Relaxed structures: Fd-3m Bi2Ir2O7(100) on P6/mmm NbB2(11-20)

2 cells of Bi2Ir2O7(100) on 6 of NbB2(11-20), with [010] along [0001]; the film is strained by +4.1% and −3.4% in the plane and −0.2% along its normal. The learned potential PET-MAD placed the film on the substrate, for up to three pairs of terminations. DFT then relaxed up to 6 Å on each side of the interface, with the rest of the substrate held and the rest of the film rigid, and the same atoms of each slab alone.

The interface (96 B, 20 Bi, 20 Ir, 48 Nb and 70 O atoms), relaxed in r2SCAN+rVV10:
254
Lattice="9.9588 0 0 0 10.7326 0 0 0 38.4" pbc="T T F"
B 1.659 0.867 6.851
B 4.979 0.867 6.851
B 8.299 0.867 6.851
Nb 3.317 2.679 6.912
Nb 6.637 2.679 6.912
Nb 9.957 2.679 6.912
B 1.659 4.494 6.85
B 4.979 4.494 6.85
B 8.299 4.494 6.85
B 1.659 6.233 6.851
B 4.979 6.233 6.851
B 8.299 6.233 6.851
Nb 3.317 8.046 6.912
Nb 6.637 8.046 6.912
Nb 9.957 8.046 6.912
B 1.659 9.861 6.85
B 4.979 9.861 6.85
B 8.299 9.861 6.85
Nb 0.001 -0.001 8.345
Nb 3.32 -0.001 8.345
Nb 6.64 -0.001 8.345
Nb 0.001 5.365 8.345
Nb 3.32 5.365 8.345
Nb 6.64 5.365 8.345
B 1.659 1.786 8.37
B 4.978 1.786 8.37
B 8.298 1.786 8.37
B 1.659 3.578 8.37
B 4.979 3.578 8.37
B 8.298 3.578 8.37
B 1.659 7.152 8.37
B 4.978 7.152 8.37
B 8.298 7.152 8.37
B 1.659 8.944 8.37
B 4.979 8.944 8.37
B 8.298 8.944 8.37
B 1.658 0.892 9.93
B 4.978 0.892 9.93
B 8.297 0.892 9.93
Nb 0 2.683 9.928
Nb 3.32 2.683 9.928
Nb 6.639 2.683 9.928
B 1.659 4.473 9.929
B 4.979 4.473 9.929
B 8.298 4.473 9.929
B 1.658 6.258 9.93
B 4.978 6.258 9.93
B 8.297 6.258 9.93
Nb 0 8.05 9.928
Nb 3.32 8.05 9.928
Nb 6.639 8.05 9.928
B 1.659 9.839 9.929
B 4.979 9.839 9.929
B 8.298 9.839 9.929
Nb 0 0 11.47
Nb 3.32 0 11.47
Nb 6.639 0 11.47
B 1.66 1.789 11.47
B 4.979 1.789 11.47
B 8.299 1.789 11.47
B 1.66 3.578 11.47
B 4.979 3.578 11.47
B 8.299 3.578 11.47
Nb 0 5.366 11.47
Nb 3.32 5.366 11.47
Nb 6.639 5.366 11.47
B 1.66 7.155 11.47
B 4.979 7.155 11.47
B 8.299 7.155 11.47
B 1.66 8.944 11.47
B 4.979 8.944 11.47
B 8.299 8.944 11.47
B 1.675 0.887 13.029
B 4.975 0.878 13.049
B 8.296 0.884 13.022
Nb 0.004 2.675 13.033
Nb 3.34 2.674 13.048
Nb 6.628 2.682 12.995
B 1.669 4.463 13.021
B 4.98 4.467 13.025
B 8.298 4.467 13.007
B 1.668 6.253 13.02
B 4.98 6.262 13.025
B 8.297 6.257 13.007
Nb 0.005 8.036 12.994
Nb 3.328 8.037 13.047
Nb 6.635 8.042 13.04
B 1.672 9.837 13.029
B 4.978 9.837 13.042
B 8.302 9.839 13.02
B 8.288 3.565 14.542
Nb 0.001 5.356 14.525
B 8.309 7.148 14.533
B 1.679 1.772 14.573
B 4.985 1.772 14.616
B 8.305 1.769 14.566
B 1.679 3.558 14.575
B 4.987 3.563 14.569
Nb 3.327 5.355 14.556
Nb 6.62 5.359 14.558
B 1.663 7.138 14.555
B 4.973 7.145 14.59
B 1.669 8.94 14.567
B 4.971 8.932 14.599
B 8.318 8.949 14.558
Nb 0.021 10.723 14.565
Nb 3.32 10.725 14.618
Nb 6.646 10.723 14.598
Nb 0.015 8.032 16.033
Nb 6.662 2.67 16.056
Nb 9.949 2.654 16.078
B 1.67 4.449 16.1
B 5.02 4.481 16.13
B 8.296 4.502 16.065
B 5.009 6.213 16.148
B 8.281 6.24 16.068
Nb 6.676 8.031 16.14
B 8.353 9.84 16.143
B 1.64 0.872 16.172
B 8.326 0.86 16.171
Nb 3.349 2.671 16.159
B 1.692 6.189 16.167
Nb 3.294 8.021 16.176
B 1.622 9.844 16.158
B 4.971 9.856 16.203
B 4.981 0.865 16.276
B 8.298 3.621 17.511
B 8.319 7.146 17.542
B 1.644 1.797 17.624
B 8.292 1.815 17.647
B 5.083 3.61 17.591
Nb 9.936 5.366 17.633
B 5.028 7.097 17.617
B 1.688 7.183 17.579
B 4.991 8.835 17.581
B 8.351 8.881 17.632
B 1.766 3.546 17.657
B 1.645 8.912 17.653
Nb 6.744 10.648 17.832
Nb 3.219 10.653 17.849
B 4.933 1.922 17.986
Nb 9.928 10.692 18.01
Nb 3.72 5.255 18.243
O 1.774 4.482 18.74
Ir 6.717 2.952 18.777
Ir 0.061 7.882 18.756
O 4.303 1.217 19.013
Nb 7.226 5.607 18.987
Bi 9.837 2.651 19.5
O 9.184 6.079 19.568
O 6.692 10.521 19.696
Bi 4.953 8.554 19.872
O 9.782 10.493 19.85
O 4.227 4.905 19.978
O 3.197 9.793 20.058
O 7.853 4.135 20.175
O 6.493 6.548 20.391
O 5.905 2.558 20.627
O 0.924 7.831 20.591
O 1.421 1.621 20.753
O 3.628 7.127 20.82
O 8.664 1.765 21.107
Bi 5.147 0.709 21.355
Bi 2.503 3.362 21.646
Bi 0.366 5.945 21.589
Ir 2.467 8.542 21.646
Ir 0.128 0.518 21.741
Ir 5.03 5.839 21.651
Ir 7.403 3.113 21.846
Bi 7.553 8.716 21.756
O 1.359 9.913 22.516
O 3.715 1.919 22.588
O 6.244 4.524 22.592
O 8.811 7.065 22.582
O 3.867 9.296 22.828
O 3.774 4.953 22.903
O 5.893 7.15 22.927
O 8.753 10.23 22.876
O 6.631 1.711 23.02
O 8.802 3.979 22.951
O 1.728 7.177 22.971
O 0.828 1.619 23.192
O 1.402 4.313 23.426
O 6.371 9.712 23.37
Bi 2.567 0.389 24.148
Ir 7.53 0.41 24.237
Bi 7.552 5.73 24.162
Ir 2.573 5.798 24.24
Ir 5.046 8.446 24.208
Ir 0.058 3.076 24.273
Bi 4.963 3.095 24.324
Bi 0.032 8.427 24.352
O 8.783 1.76 25.048
O 3.804 7.127 25.048
O 6.294 1.291 25.51
O 1.308 2.24 25.51
O 9.226 4.449 25.504
O 3.353 4.458 25.515
O 6.288 4.453 25.512
O 1.315 6.657 25.51
O 6.287 7.606 25.51
O 1.308 9.819 25.512
O 4.246 9.816 25.504
O 8.333 9.824 25.515
O 3.801 1.77 25.967
O 8.78 7.136 25.967
Ir 5.074 0.402 26.773
Ir 2.548 3.103 26.783
Bi 7.615 3.086 26.809
Ir 0.095 5.768 26.773
Bi 2.635 8.452 26.809
Ir 7.527 8.469 26.783
Bi 0.041 0.417 26.883
Bi 5.021 5.784 26.883
O 1.313 4.43 27.584
O 6.292 9.796 27.584
O 1.768 1.706 27.995
O 5.89 1.738 28.04
O 3.865 3.915 28.006
O 8.796 4.896 28.04
O 0.91 7.104 28.04
O 6.747 7.072 27.995
O 8.844 9.281 28.006
O 3.816 10.262 28.04
O 8.788 1.861 28.284
O 3.809 7.228 28.284
O 6.286 4.454 28.519
O 1.306 9.82 28.519
Ir 2.594 0.417 29.265
Ir 5.08 3.049 29.291
Ir 7.573 5.784 29.265
Ir 0.1 8.415 29.291
Bi 7.424 0.486 29.594
Bi 2.445 5.852 29.594
Bi 0.032 3.192 29.711
Bi 5.011 8.559 29.711
O 3.876 1.683 29.985
O 8.855 7.049 29.985
O 6.236 2.071 30.629
O 8.436 4.603 30.643
O 1.256 7.437 30.629
O 3.456 9.969 30.643
O 1.529 1.261 30.69
O 4.322 4.16 30.698
O 6.509 6.627 30.69
O 9.302 9.526 30.698
O 8.905 1.524 31.097
O 1.173 4.706 31.11
O 3.925 6.891 31.097
O 6.153 10.072 31.11
Ir 0.229 0.212 31.457
Ir 5.208 5.579 31.457
Bi 4.755 0.755 31.722
Bi 9.734 6.121 31.722

The strained slab of Fd-3m Bi2Ir2O7(100) alone (20 Bi, 20 Ir and 70 O atoms), relaxed in r2SCAN+rVV10:
110
Lattice="9.9588 0 0 0 10.7326 0 0 0 26.88" pbc="T T F"
O 0.672 8.67 6.109
Bi 9.803 2.362 7.594
Bi 4.909 7.843 7.647
Ir 0.488 8.702 7.795
O 4.336 1.817 8.297
Ir 5.932 2.945 8.3
O 7.892 3.69 8.305
O 1.05 3.855 8.285
O 6.259 9.293 8.38
O 4.747 4.371 8.603
O 1.476 1.106 8.719
O 3.586 9.35 8.689
O 9.327 9.806 8.735
O 6.908 1.382 8.771
O 6.389 6.612 8.762
O 1.295 7.444 8.87
O 3.89 6.833 9.27
O 9.206 1.736 9.518
Bi 2.718 2.714 9.533
Bi 5.092 0.01 9.633
Bi 7.509 8.221 9.916
Bi 0.409 5.384 10.049
Ir 0.318 0.193 10.119
Ir 7.651 2.763 10.068
Ir 5.226 5.576 10.05
Ir 2.719 8.2 10.087
O 6.454 4.186 10.897
O 1.488 9.517 10.882
O 3.885 1.502 11.098
O 8.969 6.755 11.083
O 8.916 3.753 11.257
O 3.99 4.686 11.308
O 1.878 6.813 11.299
O 6.028 6.898 11.323
O 4.007 9.024 11.287
O 1.096 1.471 11.374
O 8.998 10.053 11.361
O 6.909 1.573 11.474
O 1.409 4.245 11.741
O 6.503 9.494 11.73
Bi 5.158 2.862 12.469
Bi 0.167 8.25 12.546
Bi 2.764 0.242 12.573
Ir 7.695 0.161 12.591
Ir 0.226 2.822 12.562
Ir 2.717 5.519 12.58
Bi 7.728 5.523 12.575
Ir 5.215 8.202 12.585
O 8.936 1.48 13.386
O 3.956 6.846 13.386
O 6.447 1.01 13.848
O 1.461 1.96 13.848
O 9.378 4.169 13.843
O 1.467 6.376 13.848
O 6.44 7.326 13.848
O 4.399 9.535 13.843
O 3.506 4.177 13.853
O 6.441 4.172 13.851
O 1.461 9.539 13.851
O 8.486 9.544 13.853
O 3.954 1.489 14.305
O 8.933 6.855 14.305
Ir 5.227 0.121 15.112
Ir 2.7 2.822 15.121
Bi 7.767 2.805 15.148
Ir 0.247 5.487 15.112
Bi 2.788 8.171 15.148
Ir 7.68 8.189 15.121
Bi 0.194 0.137 15.221
Bi 5.173 5.503 15.221
O 1.465 4.149 15.922
O 6.445 9.515 15.922
O 1.92 1.425 16.333
O 4.018 3.634 16.345
O 6.9 6.791 16.333
O 8.997 9 16.345
O 6.042 1.457 16.378
O 8.948 4.615 16.379
O 1.063 6.824 16.378
O 3.969 9.981 16.379
O 8.941 1.581 16.622
O 3.962 6.947 16.622
O 6.438 4.173 16.857
O 1.459 9.54 16.857
Ir 2.747 0.137 17.603
Ir 5.233 2.768 17.63
Ir 7.726 5.503 17.603
Ir 0.253 8.135 17.63
Bi 7.577 0.205 17.933
Bi 2.597 5.572 17.933
Bi 0.184 2.912 18.049
Bi 5.164 8.278 18.049
O 4.029 1.402 18.324
O 9.008 6.769 18.324
O 1.682 0.981 19.028
O 6.388 1.79 18.967
O 4.475 3.879 19.037
O 8.588 4.322 18.981
O 6.661 6.347 19.028
O 1.409 7.157 18.967
O 9.455 9.245 19.037
O 3.609 9.689 18.981
O 9.057 1.244 19.436
O 1.326 4.425 19.449
O 4.078 6.61 19.436
O 6.306 9.791 19.449
Ir 5.361 5.298 19.795
Ir 0.381 10.664 19.795
Bi 4.908 0.474 20.06
Bi 9.887 5.84 20.06
